Relaxed surfaces of SnGeTe2 (Pm)

Miller indices refer to the conventional cell with roughly a = 4.6 Å, b = 4.4 Å, c = 6.3 Å, beta = 92.8°. A slab's termination, or an adsorbate's site, needn't be the most stable one. Unless it was free, the lattice is the bulk crystal's, which may come from another functional.

A (010) slab with O added as an adsorbate (4 Ge, 1 O, 4 Sn and 8 Te atoms), relaxed in r2SCAN+rVV10 with the first 10 atoms held:
17
Lattice="6.2336 0 0 0.3799 8.9478 0 0 0 22.9198" pbc="T T F"
Te 3.227 0.055 5.997
Sn 6.155 0.067 6.032
Te 0.249 2.259 7.968
Te 0.606 6.828 7.966
Ge 3.015 1.89 8.077
Ge 3.378 7.158 8.059
Sn 6.212 0.049 10.053
Te 3.194 0.038 10.166
Te 3.384 4.512 10.254
Sn 6.402 4.523 10.367
Ge 3.251 6.506 12.248
Te 0.51 6.797 12.425
Ge 2.97 2.929 12.527
O 4.353 1.873 12.577
Te 0.232 2.302 12.561
Sn 6.429 4.629 14.426
Te 3.519 4.73 14.477

A (010) slab with S added as an adsorbate (4 Ge, 1 S, 4 Sn and 8 Te atoms), relaxed in r2SCAN+rVV10 with the first 10 atoms held:
17
Lattice="6.2336 0 0 0.3799 8.9478 0 0 0 22.9198" pbc="T T F"
Te 3.227 0.055 5.997
Sn 6.155 0.067 6.032
Te 0.249 2.259 7.968
Te 0.606 6.828 7.966
Ge 3.015 1.89 8.077
Ge 3.378 7.158 8.059
Sn 6.212 0.049 10.053
Te 3.194 0.038 10.166
Te 3.384 4.512 10.254
Sn 6.402 4.523 10.367
Ge 3.31 6.543 12.147
Ge 3.079 2.381 12.336
Te 0.277 2.336 12.423
Te 0.603 6.798 12.426
Sn 0.512 4.541 14.385
Te 3.834 5.247 14.623
S 3.182 2.927 14.685

A (010) slab (4 Ge, 4 Sn and 8 Te atoms), relaxed in r2SCAN+rVV10 with the first 10 atoms held:
16
Lattice="6.2336 0 0 0.3799 8.9478 0 0 0 22.9198" pbc="T T F"
Te 3.227 0.055 5.997
Sn 6.155 0.067 6.032
Te 0.249 2.259 7.968
Te 0.606 6.828 7.966
Ge 3.015 1.89 8.077
Ge 3.378 7.158 8.059
Sn 6.212 0.049 10.053
Te 3.194 0.038 10.166
Te 3.384 4.512 10.254
Sn 6.402 4.523 10.367
Ge 3.192 6.389 12.338
Te 0.411 2.326 12.447
Ge 3.179 2.676 12.367
Te 0.434 6.75 12.45
Te 3.414 4.545 14.431
Sn 6.368 4.534 14.378

A (114) slab (8 Ge, 8 Sn and 16 Te atoms), relaxed in r2SCAN+rVV10 with the first 16 atoms held:
32
Lattice="6.222 0 0 -0.6372 14.0728 0 0 0 26.6821" pbc="T T F"
Ge -0.502 12.589 11.216
Sn 2.791 5.725 11.268
Te 2.331 12.923 11.287
Te 5.815 5.882 11.395
Sn 6.014 2.937 12.644
Ge 2.72 9.801 12.591
Te 5.554 10.135 12.663
Te 2.816 3.094 12.771
Sn 3.015 0.149 14.02
Ge -0.279 7.013 13.967
Te 2.555 7.347 14.038
Te 6.038 0.306 14.147
Ge 2.944 4.225 15.343
Te 5.778 4.559 15.414
Sn 5.6 11.434 15.396
Te 2.402 11.591 15.523
Te 3.001 0.335 7.274
Sn 0.092 0.167 7.379
Sn 2.547 11.641 8.613
Te 5.528 11.55 8.622
Ge 3.204 1.284 9.817
Te 5.972 1.526 9.906
Te 2.555 8.774 10.042
Sn -0.371 8.611 10.134
Ge 0.092 1.607 16.548
Te 2.794 1.78 16.7
Te 5.534 8.873 16.933
Sn 2.587 8.97 17.023
Ge 2.646 12.851 18.02
Te 5.411 13.062 18.123
Ge -0.43 10.51 19.162
Te 2.298 10.55 19.525

A (014) slab (16 Ge, 16 Sn and 32 Te atoms), relaxed in r2SCAN+rVV10 with the first 24 atoms held:
64
Lattice="8.9559 0 0 -0.2644 18.3677 0 0 0 25.9982" pbc="T T F"
Sn 4.453 0.001 10.918
Sn 8.931 0.001 10.918
Te 4.125 9.215 11.001
Te 8.603 9.215 11.001
Ge 2.271 7.111 11.534
Ge 6.749 7.111 11.534
Te 1.828 16.399 11.822
Te 6.306 16.399 11.822
Sn 4.189 14.305 12.383
Sn 8.667 14.305 12.383
Te 4.125 5.151 12.465
Te 8.603 5.151 12.465
Ge 2.271 3.047 12.999
Ge 6.749 3.047 12.999
Te 1.828 12.335 13.287
Te 6.306 12.335 13.287
Sn 4.189 10.241 13.847
Sn 8.667 10.241 13.847
Te 4.125 1.087 13.93
Te 8.603 1.087 13.93
Ge 2.007 17.351 14.464
Ge 6.485 17.351 14.464
Te 1.828 8.271 14.752
Te 6.306 8.271 14.752
Te 2.003 10.575 7.503
Te 6.484 10.596 7.507
Ge 6.553 0.503 7.829
Sn 8.784 8.681 8.043
Sn 4.339 8.659 8.059
Te 4.069 17.217 8.183
Te 8.375 17.189 8.182
Te 1.997 6.301 8.926
Te 6.483 6.297 8.946
Ge 6.626 15.334 9.148
Ge 2.346 15.269 9.204
Sn 8.872 4.311 9.628
Sn 4.317 4.39 9.59
Te 4.098 13.242 9.604
Te 8.573 13.308 9.582
Ge 2.187 11.218 10.113
Ge 6.734 11.269 10.114
Te 6.531 2.009 10.192
Te 2.054 2.093 10.418
Te 3.855 15.412 15.341
Te 8.319 15.404 15.345
Sn 4.189 6.283 15.563
Sn 8.619 6.299 15.613
Te 6.339 4.042 15.856
Ge 2.087 13.158 15.912
Ge 6.5 13.174 15.906
Te 1.809 4.191 16.229
Sn 4.265 2.104 16.675
Sn 8.616 2.125 16.704
Te 3.968 11.325 16.805
Te 8.425 11.376 16.801
Ge 2.043 9.287 17.325
Ge 6.674 9.34 17.27
Te 1.54 18.279 17.589
Te 6.011 18.291 17.657
Sn 3.801 16.4 18.094
Sn 8.309 16.397 18.081
Te 8.472 7.324 18.348
Te 3.8 7.357 18.315
Ge 1.722 5.649 18.671

A (10-3) slab (7 Ge, 7 Sn and 14 Te atoms), relaxed in r2SCAN+rVV10 with the first 12 atoms held:
28
Lattice="4.3199 0 0 0 14.5679 0 0 0 26.5601" pbc="T T F"
Sn 0 6.493 10.969
Ge 2.16 13.659 11.161
Te 2.16 4.5 11.709
Te 0 11.893 11.762
Sn 0 2.445 12.883
Ge 2.16 9.61 13.075
Te 2.16 0.452 13.623
Te 0 7.844 13.677
Sn 0 12.965 14.798
Ge 2.16 5.562 14.99
Te 2.16 10.972 15.537
Te 0 3.796 15.591
Sn 0 0.099 7.249
Ge 2.16 7.225 7.503
Te 2.16 12.8 7.85
Te 0 5.508 7.977
Sn 0 10.635 9.105
Ge 2.16 3.197 9.301
Te 0 1.405 9.911
Te 2.16 8.642 9.934
Sn 0 8.754 16.714
Ge 2.16 1.375 16.781
Te 2.16 6.841 17.419
Te 0 14.272 17.439
Ge 2.16 11.805 18.299
Sn 0 4.404 18.573
Te 2.16 2.54 19.25
Te 0 10.322 19.231
